Relaxed crystal structures

Rb2O (Fm-3m), relaxed in PBE:
{"group": "Fm-3m", "cell": {"a": 6.87}, "sites": [["Rb", "8c", 0.25, 0.25, 0.25], ["O", "4a", 0, 0, 0]]}

RbI (Fm-3m), relaxed in PBE:
{"group": "Fm-3m", "cell": {"a": 7.488}, "sites": [["Rb", "4a", 0, 0, 0], ["I", "4b", 0.5, 0.5, 0.5]]}

Rb4Te (Pm-3m), relaxed in PBE:
{"group": "Pm-3m", "cell": {"a": 7.206}, "sites": [["Rb", "3d", 0.5, 0, 0], ["Te", "1a", 0, 0, 0], ["Rb", "1b", 0.5, 0.5, 0.5]]}

Rb3NaTe (Pm-3m), relaxed in PBE:
{"group": "Pm-3m", "cell": {"a": 7.079}, "sites": [["Rb", "3d", 0.5, 0, 0], ["Te", "1a", 0, 0, 0], ["Na", "1b", 0.5, 0.5, 0.5]]}

RbI (I4/mcm), relaxed in PBE:
{"group": "I4/mcm", "cell": {"a": 12.544, "c": 7.4}, "sites": [["Rb", "8h", 0.1455, 0.6455, 0], ["I", "8h", 0.3518, 0.8518, 0]]}

RbI (I4/mmm), relaxed in PBE:
{"group": "I4/mmm", "cell": {"a": 19.896, "c": 7.391}, "sites": [["Rb", "2a", 0, 0, 0], ["I", "2b", 0, 0, 0.5], ["I", "8i", 0.1897, 0, 0], ["Rb", "8j", 0.3142, 0.5, 0], ["Rb", "8h", 0.1843, 0.1843, 0], ["I", "8h", 0.3145, 0.3145, 0]]}

Cs2Rb7I9 (Fmmm), relaxed in PBE:
{"group": "Fmmm", "cell": {"a": 29.009, "b": 28.143, "c": 7.491}, "sites": [["Rb", "4a", 0, 0, 0], ["I", "4b", 0, 0, 0.5], ["I", "16o", 0.0914, 0.0956, 0], ["Rb", "16o", 0.4102, 0.0927, 0], ["Cs", "8g", 0.1851, 0, 0], ["I", "8g", 0.319, 0, 0], ["Rb", "8h", 0, 0.1848, 0], ["I", "8h", 0, 0.3148, 0]]}
